Relaxed structures from a DFT study of these cases:
- interstitial H in RuTi (Pm-3m)
- a neutral Ru vacancy in RuTi (Pm-3m)
- H trapped at a vacancy of Ru in RuTi (Pm-3m)
- a neutral Ti vacancy in RuTi (Pm-3m)
- H trapped at a vacancy of Ti in RuTi (Pm-3m)
- H migration by the interstitial mechanism in RuTi (Pm-3m)

They can include metastable forms, forms that only their symmetry keeps from distorting, and reference structures, such as a clean host or a free molecule. Many lattices were held, and may come from another functional. Learned potentials proposed many of the starting structures, and made any amorphous part.

A perfect crystal (RuTi), loosely relaxed in PBEsol with the lattice free:
{"group": "Pm-3m", "cell": {"a": 3.045}, "sites": [["Ru", "1a", 0, 0, 0], ["Ti", "1b", 0.5, 0.5, 0.5]]}

A perfect crystal (RuTi), loosely relaxed in RPBE with the lattice free:
{"group": "Pm-3m", "cell": {"a": 3.101}, "sites": [["Ru", "1a", 0, 0, 0], ["Ti", "1b", 0.5, 0.5, 0.5]]}

A perfect crystal (RuTi), loosely relaxed in r2SCAN+rVV10 with the lattice free:
{"group": "Pm-3m", "cell": {"a": 3.064}, "sites": [["Ru", "1a", 0, 0, 0], ["Ti", "1b", 0.5, 0.5, 0.5]]}

A perfect crystal (RuTi), loosely relaxed in r2SCAN with the lattice free:
{"group": "Pm-3m", "cell": {"a": 3.07}, "sites": [["Ru", "1a", 0, 0, 0], ["Ti", "1b", 0.5, 0.5, 0.5]]}

A supercell (1 H, 54 Ru and 54 Ti atoms), relaxed in r2SCAN:
109
Lattice="9.209 0 9.209 0 9.209 9.209 0 -9.209 9.209" pbc="T T T"
Ru 0.001 -0.005 3.07
Ti 1.526 -1.552 4.618
Ti 1.513 1.535 4.624
Ru -0.001 -6.14 6.139
Ru 3.07 -3.074 6.144
Ru 0.001 0 6.138
Ru 3.07 -0.003 6.138
Ru 6.138 0 6.138
Ru 0.001 3.07 6.139
Ti 1.535 -4.604 7.674
Ti 1.535 -1.534 7.678
Ti 4.604 -1.534 7.678
Ti 1.537 1.535 7.677
Ti 4.602 1.535 7.677
Ti 1.535 4.604 7.678
Ru 3.07 -6.13 9.209
Ru 3.07 -3.066 9.21
Ru 6.14 -3.068 9.209
Ru 3.07 0.001 9.208
Ru 6.14 0.001 9.208
Ru 9.207 -0.002 9.208
Ru 3.069 3.069 9.208
Ru 6.14 3.069 9.208
Ru 3.07 6.136 9.21
Ti 1.484 -7.674 10.698
Ti 1.526 -4.587 10.74
Ti 4.613 -4.587 10.74
Ti 1.535 -1.53 10.745
Ti 4.604 -1.53 10.745
Ti 7.672 -1.535 10.745
Ti 1.536 1.535 10.743
Ti 4.603 1.535 10.743
Ti 7.663 1.535 10.745
Ti 1.535 4.6 10.745
Ti 4.604 4.6 10.745
Ti 1.526 7.657 10.739
H 3.07 -7.674 11.865
Ru 0.001 -6.134 12.279
Ru 6.138 -6.134 12.279
Ru 3.069 -6.04 12.291
Ru 3.07 -3.056 12.284
Ru 6.141 -3.066 12.281
Ru 9.207 -3.073 12.28
Ru 3.07 0.001 12.279
Ru 6.14 0.001 12.278
Ru -0.001 3.069 12.278
Ru 3.07 3.069 12.279
Ru 6.14 3.069 12.279
Ru 3.07 6.127 12.284
Ru 6.141 6.136 12.281
Ru 3.069 9.11 12.291
Ti 4.627 -7.674 13.833
Ti 1.526 -4.586 13.827
Ti 4.614 -4.586 13.827
Ti 7.676 -4.605 13.814
Ti 1.534 -1.529 13.815
Ti 4.605 -1.529 13.815
Ti 7.672 -1.535 13.814
Ti 1.535 1.535 13.812
Ti 4.604 1.535 13.812
Ti 7.67 1.535 13.812
Ti 1.534 4.599 13.815
Ti 4.605 4.599 13.815
Ti 7.672 4.604 13.815
Ti 4.613 7.657 13.827
Ru 3.07 -6.136 15.348
Ru 6.138 -6.139 15.347
Ru -0.001 0.001 15.348
Ru 3.07 0.001 15.349
Ru 6.141 0 15.348
Ru 3.07 3.068 15.349
Ru 6.14 3.069 15.348
Ru 3.07 -3.065 15.353
Ru 6.141 -3.067 15.352
Ru 9.207 -3.072 15.352
Ru 6.141 6.137 15.352
Ru 9.207 6.142 15.352
Ti 7.673 -7.674 16.882
Ti 4.604 -4.605 16.887
Ti 7.673 -4.604 16.884
Ti 1.535 -1.535 16.883
Ti 4.604 -1.535 16.883
Ti 7.675 -1.535 16.884
Ti 1.536 1.535 16.874
Ti 4.603 1.535 16.874
Ti 7.675 1.535 16.882
Ti 4.604 4.605 16.883
Ti 7.675 4.605 16.884
Ti 7.673 7.674 16.883
Ru 9.207 -6.137 18.417
Ru 6.14 -3.071 18.418
Ru 9.208 -3.068 18.418
Ru 3.07 -0.008 18.418
Ru 6.141 -0.002 18.417
Ru 9.208 0.001 18.418
Ru 6.141 3.072 18.417
Ru 9.208 3.069 18.417
Ru 9.208 6.138 18.418
Ti 4.613 -1.551 19.949
Ti 4.655 1.535 19.907
Ti 7.672 -4.604 19.954
Ti 7.676 -1.535 19.954
Ti 7.685 1.535 19.954
Ti 7.676 4.605 19.954
Ru 9.207 -3.066 21.49
Ru 6.138 -0.005 21.488
Ru 9.208 0.001 21.487
Ti 7.676 -1.534 23.023
Ti 7.678 1.535 23.02

A supercell (53 Ru and 54 Ti atoms), relaxed in r2SCAN:
107
Lattice="9.209 0 9.209 0 9.209 9.209 0 -9.209 9.209" pbc="T T T"
Ru 0 -3.066 3.067
Ru 0 0.001 3.074
Ru 3.067 0 3.067
Ru 0 3.068 3.067
Ti 1.536 -1.535 4.597
Ti 1.536 1.537 4.597
Ru 0 -6.141 6.142
Ru 0 -3.069 6.139
Ru 3.071 -3.07 6.139
Ru 0 0 6.145
Ru 3.07 0 6.139
Ru 6.142 0.001 6.142
Ru 0 3.07 6.139
Ru 0 6.143 6.142
Ti 1.536 -4.611 7.673
Ti 1.535 -1.534 7.674
Ti 4.612 -1.536 7.673
Ti 1.535 1.535 7.674
Ti 4.612 1.537 7.673
Ti 1.536 4.612 7.673
Ru 0 -6.132 9.209
Ru 3.067 -6.141 9.209
Ru 0 -3.063 9.209
Ru 3.07 -3.07 9.209
Ru 6.142 -3.067 9.209
Ru 0 0 9.21
Ru 3.063 0 9.209
Ru 6.132 0.001 9.209
Ru 0 3.064 9.209
Ru 3.07 3.07 9.21
Ru 6.142 3.068 9.209
Ru 0 6.133 9.209
Ru 3.067 6.142 9.209
Ti 1.493 -7.715 10.701
Ti 1.536 -4.611 10.745
Ti 4.605 -4.604 10.742
Ti 1.535 -1.535 10.744
Ti 4.612 -1.536 10.745
Ti 7.716 -1.492 10.701
Ti 1.535 1.535 10.744
Ti 4.612 1.537 10.745
Ti 7.715 1.494 10.702
Ti 1.536 4.612 10.745
Ti 4.604 4.605 10.743
Ti 1.493 7.716 10.702
Ru 3.063 -6.146 12.272
Ru 6.139 -6.138 12.28
Ru 0 -3.07 12.278
Ru 3.071 -3.07 12.279
Ru 6.146 -3.062 12.272
Ru 0 0 12.273
Ru 3.07 0 12.278
Ru 6.142 0.001 12.276
Ru 0 3.07 12.279
Ru 3.071 3.071 12.28
Ru 6.146 3.064 12.272
Ru 3.063 6.147 12.272
Ru 6.139 6.139 12.279
Ti 4.605 -7.675 13.813
Ti 1.534 -4.604 13.813
Ti 4.605 -4.604 13.813
Ti 7.675 -4.604 13.813
Ti 1.536 -1.535 13.821
Ti 4.605 -1.533 13.813
Ti 7.673 -1.535 13.806
Ti 1.536 1.537 13.821
Ti 4.605 1.534 13.813
Ti 7.673 1.537 13.806
Ti 1.534 4.605 13.813
Ti 4.605 4.605 13.813
Ti 7.676 4.605 13.813
Ti 4.605 7.676 13.813
Ru 3.071 -6.138 15.348
Ru 6.138 -3.07 15.348
Ru 0 0.001 15.343
Ru 6.139 0 15.348
Ru 6.138 3.071 15.347
Ru 6.146 -6.145 15.355
Ru 3.063 -3.062 15.355
Ru 3.067 0.001 15.351
Ru 3.063 3.064 15.355
Ru 6.146 6.147 15.355
Ti 7.716 -7.715 16.925
Ti 4.604 -4.604 16.885
Ti 7.673 -4.611 16.882
Ti 1.493 -1.492 16.925
Ti 4.598 -1.535 16.882
Ti 7.674 -1.534 16.883
Ti 1.494 1.494 16.925
Ti 4.598 1.537 16.882
Ti 7.674 1.535 16.883
Ti 4.605 4.605 16.884
Ti 7.673 4.612 16.882
Ti 7.716 7.717 16.925
Ru 6.139 -3.07 18.419
Ru 3.077 0.001 18.418
Ru 6.146 0 18.418
Ru 6.139 3.07 18.418
Ti 7.673 -4.611 19.954
Ti 4.598 -1.536 19.954
Ti 7.674 -1.535 19.953
Ti 4.597 1.537 19.954
Ti 7.674 1.535 19.953
Ti 7.673 4.612 19.954
Ru 6.14 0 21.488
Ti 7.673 -1.535 23.03
Ti 7.673 1.536 23.03

A supercell (1 H, 53 Ru and 54 Ti atoms), relaxed in r2SCAN:
108
Lattice="9.209 0 9.209 0 9.209 9.209 0 -9.209 9.209" pbc="T T T"
Ru 0 -3.067 3.067
Ru 0.003 0 3.078
Ru 3.07 0 3.07
Ru 0 3.067 3.068
Ti 1.536 -1.535 4.606
Ti 1.536 1.535 4.607
Ru 0 -6.142 6.142
Ru -0.001 -3.07 6.139
Ru 3.071 -3.07 6.139
Ru 3.07 0 6.141
Ru 6.143 0 6.143
Ru -0.001 3.07 6.139
Ru 3.071 3.07 6.139
Ru 0 6.141 6.141
Ti 1.536 -4.603 7.674
Ti 1.532 -1.533 7.676
Ti 4.611 -1.536 7.674
Ti 1.533 1.533 7.676
Ti 4.611 1.535 7.674
Ti 1.536 4.602 7.674
Ru 0.002 -6.13 9.209
Ru 3.07 -6.139 9.209
Ru 3.07 -3.069 9.209
Ru 6.143 -3.067 9.209
Ru 3.06 0 9.209
Ru 6.133 0 9.209
Ru 3.07 3.069 9.209
Ru 6.143 3.067 9.209
Ru 0.003 6.129 9.209
Ru 3.07 6.139 9.208
Ti 1.495 -7.681 10.736
Ti 1.537 -4.602 10.744
Ti 4.606 -4.602 10.742
Ti 1.533 -1.533 10.742
Ti 4.611 -1.535 10.744
Ti 7.714 -1.493 10.702
Ti 1.533 1.533 10.742
Ti 4.611 1.535 10.744
Ti 7.714 1.493 10.702
Ti 1.537 4.603 10.744
Ti 4.606 4.602 10.743
Ti 1.494 7.683 10.735
Ru 3.063 -6.145 12.273
Ru 6.138 -6.138 12.28
Ru 3.071 -3.07 12.278
Ru 6.147 -3.063 12.272
Ru 3.07 0 12.277
Ru 6.143 0 12.276
Ru 3.071 3.07 12.279
Ru 6.147 3.063 12.272
Ru 3.062 6.145 12.273
Ru 6.137 6.138 12.28
Ti 4.606 -7.675 13.817
Ti 1.534 -4.605 13.813
Ti 4.606 -4.605 13.814
Ti 7.674 -4.605 13.814
Ti 1.536 -1.535 13.811
Ti 4.606 -1.534 13.81
Ti 7.673 -1.535 13.807
Ti 1.536 1.535 13.812
Ti 4.606 1.534 13.811
Ti 7.673 1.535 13.807
Ti 1.533 4.604 13.813
Ti 4.605 4.604 13.813
Ti 7.674 4.604 13.814
Ti 4.605 7.675 13.816
Ru 6.138 -3.072 15.347
Ru 0.002 0 15.34
Ru 3.07 0 15.347
Ru 6.139 0 15.347
Ru 6.138 3.071 15.347
Ru 6.147 -6.146 15.355
Ru 3.063 -3.064 15.354
Ru 9.207 0 15.355
Ru 3.062 3.064 15.354
Ru 6.147 6.146 15.355
Ti 7.712 -7.716 16.925
Ti 4.606 -4.608 16.884
Ti 7.672 -4.611 16.883
Ti 1.494 -1.528 16.89
Ti 4.601 -1.543 16.875
Ti 7.671 -1.535 16.883
Ti 1.492 1.526 16.892
Ti 4.601 1.542 16.876
Ti 7.672 1.535 16.883
Ti 4.606 4.607 16.884
Ti 7.673 4.611 16.883
Ti 7.713 7.716 16.925
Ru 6.138 -3.07 18.418
Ru 9.207 -3.062 18.418
H 1.348 -0.002 18.417
Ru 3.082 0 18.418
Ru 6.124 0 18.418
Ru 9.198 0 18.418
Ru 6.139 3.07 18.418
Ru 9.207 3.062 18.418
Ti 7.672 -4.611 19.953
Ti 4.601 -1.543 19.96
Ti 7.671 -1.535 19.953
Ti 4.602 1.543 19.96
Ti 7.672 1.535 19.953
Ti 7.673 4.611 19.953
Ru 9.208 -3.07 21.488
Ru 6.138 0 21.488
Ru 9.207 0 21.481
Ru 9.208 3.07 21.488
Ti 7.672 -1.535 23.029
Ti 7.672 1.535 23.03

A supercell (54 Ru and 53 Ti atoms), relaxed in r2SCAN:
107
Lattice="9.209 0 9.209 0 9.209 9.209 0 -9.209 9.209" pbc="T T T"
Ti 1.535 -1.438 4.605
Ru 0.001 -6.14 6.139
Ru 0.004 -3.072 6.137
Ru 3.084 -0.014 6.153
Ti 1.535 1.535 7.577
Ti 1.535 -4.603 7.676
Ti 1.535 -1.523 7.663
Ti 4.594 -1.524 7.664
Ti 4.593 1.535 7.663
Ti 1.535 4.593 7.663
Ru 0.004 -6.143 9.207
Ru 0.002 -3.07 9.209
Ru 3.068 -3.069 9.209
Ru 6.139 -3.071 9.21
Ru 0.004 0.004 9.212
Ru 3.067 0.004 9.212
Ru 6.139 0.002 9.21
Ru 0.004 3.066 9.212
Ru 3.067 3.066 9.212
Ru 6.139 3.068 9.21
Ru 0.002 6.139 9.21
Ru 3.068 6.14 9.209
Ti 1.535 -1.536 10.743
Ti 4.608 -1.537 10.742
Ti 1.535 1.535 10.726
Ti 4.606 1.535 10.743
Ti 1.535 4.606 10.743
Ti 4.608 4.607 10.742
Ti 1.535 -7.674 10.842
Ti 1.535 -4.616 10.757
Ti 4.594 -4.615 10.755
Ti 7.685 -1.524 10.755
Ti 7.686 1.535 10.757
Ti 1.535 7.686 10.757
Ru 3.084 -6.125 12.266
Ru 0.004 -3.067 12.283
Ru 3.067 -3.067 12.283
Ru 6.139 -3.07 12.281
Ru 0.001 0.001 12.28
Ru 3.069 0.001 12.28
Ru 6.137 0.004 12.283
Ru 9.195 -0.014 12.266
Ru 0.001 3.069 12.28
Ru 3.069 3.069 12.28
Ru 6.137 3.067 12.283
Ru 0.004 6.137 12.283
Ru 3.067 6.137 12.283
Ru 6.14 6.139 12.281
Ti 4.508 -7.674 13.814
Ti 1.535 -4.701 13.814
Ti 4.593 -4.616 13.814
Ti 7.673 -4.603 13.814
Ti 1.535 -1.553 13.814
Ti 4.606 -1.536 13.814
Ti 7.686 -1.522 13.814
Ti 1.535 1.535 13.814
Ti 4.623 1.535 13.814
Ti 7.771 1.535 13.814
Ti 1.535 4.623 13.814
Ti 4.606 4.606 13.814
Ti 7.687 4.593 13.814
Ti 4.593 7.686 13.814
Ru 6.142 -6.143 15.346
Ru 0.004 -3.067 15.346
Ru 3.067 -3.067 15.346
Ru 6.139 -3.07 15.347
Ru 0.001 0.001 15.348
Ru 3.069 0.001 15.348
Ru 6.137 0.003 15.346
Ru 3.069 3.069 15.349
Ru 6.137 3.067 15.346
Ru 3.067 6.137 15.346
Ru 6.139 6.139 15.347
Ru 3.084 -6.125 15.362
Ru 9.195 -0.014 15.362
Ru 9.195 3.084 15.362
Ti 7.673 -7.674 16.885
Ti 4.594 -4.615 16.873
Ti 7.672 -4.602 16.887
Ti 1.535 -1.536 16.885
Ti 4.608 -1.538 16.887
Ti 7.685 -1.524 16.873
Ti 1.535 1.535 16.903
Ti 4.606 1.535 16.885
Ti 7.687 1.535 16.872
Ti 4.608 4.607 16.887
Ti 7.686 4.594 16.873
Ti 7.672 7.671 16.887
Ru 6.139 -3.07 18.419
Ru 0.004 0.004 18.416
Ru 3.067 0.004 18.416
Ru 6.14 0.002 18.418
Ru 3.067 3.066 18.416
Ru 6.14 3.068 18.419
Ti 7.686 -4.615 19.964
Ti 4.594 -1.524 19.964
Ti 7.672 -1.537 19.951
Ti 4.593 1.535 19.966
Ti 7.673 1.535 19.952
Ti 7.672 4.607 19.951
Ru 9.195 -6.125 21.475
Ru 3.084 -0.014 21.475
Ru 6.143 0.003 21.492
Ru 6.143 3.066 21.492
Ti 7.673 -1.536 23.023
Ti 7.656 1.535 23.023
Ru 6.143 0.003 24.555

A supercell (1 H, 54 Ru and 53 Ti atoms), relaxed in r2SCAN:
108
Lattice="9.209 0 9.209 0 9.209 9.209 0 -9.209 9.209" pbc="T T T"
Ti 1.536 -1.44 4.603
H 1.536 2.367 5.519
Ru 0 -6.14 6.138
Ru 0.004 -3.072 6.136
Ru 3.088 -0.019 6.153
Ti 1.536 1.51 7.599
Ti 1.536 -4.605 7.674
Ti 1.536 -1.531 7.664
Ti 4.595 -1.525 7.663
Ti 4.6 1.532 7.667
Ti 1.535 4.607 7.678
Ru 0.004 -6.144 9.207
Ru 0.001 -3.07 9.209
Ru 3.069 -3.07 9.209
Ru 6.14 -3.069 9.209
Ru 0.004 0.002 9.212
Ru 3.067 0.002 9.212
Ru 6.14 0.001 9.209
Ru 0.004 3.066 9.207
Ru 3.067 3.066 9.207
Ru 6.139 3.068 9.21
Ru 0.003 6.139 9.209
Ru 3.068 6.139 9.209
Ti 1.536 -4.616 10.749
Ti 1.535 -1.536 10.744
Ti 4.608 -1.538 10.742
Ti 1.536 1.535 10.729
Ti 4.605 1.535 10.743
Ti 1.536 4.604 10.746
Ti 4.607 4.606 10.745
Ti 1.536 -7.676 10.839
Ti 4.596 -4.616 10.754
Ti 7.686 -1.525 10.754
Ti 7.685 1.533 10.752
Ti 1.536 7.686 10.756
Ru 3.089 -6.126 12.262
Ru 0.004 -3.068 12.281
Ru 3.067 -3.068 12.281
Ru 6.139 -3.07 12.28
Ru 0.002 0 12.28
Ru 3.069 0 12.28
Ru 6.135 0.001 12.281
Ru 9.194 -0.016 12.265
Ru 0.002 3.069 12.279
Ru 3.069 3.069 12.279
Ru 6.136 3.065 12.282
Ru 0.004 6.136 12.282
Ru 3.067 6.136 12.282
Ru 6.14 6.138 12.28
Ti 4.521 -7.686 13.802
Ti 1.536 -4.686 13.789
Ti 4.599 -4.613 13.811
Ti 7.674 -4.604 13.814
Ti 1.536 -1.551 13.815
Ti 4.605 -1.536 13.814
Ti 7.685 -1.527 13.813
Ti 1.536 1.535 13.814
Ti 4.623 1.535 13.814
Ti 7.759 1.523 13.801
Ti 1.536 4.623 13.814
Ti 4.606 4.604 13.814
Ti 7.681 4.596 13.811
Ti 4.595 7.682 13.813
Ru 3.087 -6.147 15.342
Ru 6.132 -6.139 15.349
Ru 0.004 -3.073 15.345
Ru 3.068 -3.073 15.345
Ru 6.139 -3.069 15.348
Ru 0.001 0 15.348
Ru 3.069 0.001 15.348
Ru 6.136 0.003 15.345
Ru 3.071 3.068 15.347
Ru 6.149 3.07 15.349
Ru 9.194 3.062 15.342
Ru 3.067 6.137 15.345
Ru 6.14 6.14 15.347
Ru 9.192 -0.019 15.362
Ti 7.674 -7.673 16.884
Ti 4.604 -4.603 16.886
Ti 7.674 -4.602 16.886
Ti 1.536 -1.534 16.883
Ti 4.607 -1.534 16.885
Ti 7.685 -1.526 16.872
Ti 1.536 1.534 16.902
Ti 4.606 1.536 16.884
Ti 7.68 1.532 16.876
Ti 4.606 4.606 16.886
Ti 7.676 4.606 16.886
Ti 7.673 7.675 16.885
Ru 6.138 -3.069 18.419
Ru 0.004 0.003 18.415
Ru 3.067 0.003 18.415
Ru 6.14 0.001 18.418
Ru 3.067 3.065 18.416
Ru 6.14 3.068 18.419
Ti 7.684 -4.616 19.963
Ti 4.594 -1.525 19.963
Ti 7.672 -1.538 19.951
Ti 4.595 1.533 19.961
Ti 7.675 1.535 19.952
Ti 7.673 4.606 19.954
Ru 9.192 -6.125 21.47
Ru 3.087 -0.016 21.474
Ru 6.145 0.002 21.49
Ru 6.144 3.065 21.491
Ti 7.675 -1.537 23.023
Ti 7.657 1.535 23.023
Ru 6.144 0.003 24.554
